Relaxed crystal structures

Mg3FeO4 (I4/mcm), relaxed in r2SCAN+U:
{"group": "I4/mcm", "cell": {"a": 5.981, "c": 8.559}, "sites": [["Fe", "4d", 0, 0.5, 0], ["Mg", "4c", 0, 0, 0], ["Mg", "8e", 0.25, 0.25, 0.25], ["O", "4a", 0, 0, 0.25], ["O", "4b", 0, 0.5, 0.25], ["O", "8h", 0.2423, 0.7423, 0]]}

LiFeBO3 (C2/c), relaxed in r2SCAN+U:
{"group": "C2/c", "cell": {"a": 8.755, "b": 5.257, "c": 5.69, "beta": 104.9}, "sites": [["Fe", "4c", 0.25, 0.25, 0], ["B", "4e", 0, 0.1672, 0.25], ["O", "4e", 0, 0.9115, 0.25], ["O", "8f", 0.1293, 0.3149, 0.2285], ["Li", "4e", 0, 0.5821, 0.25]]}
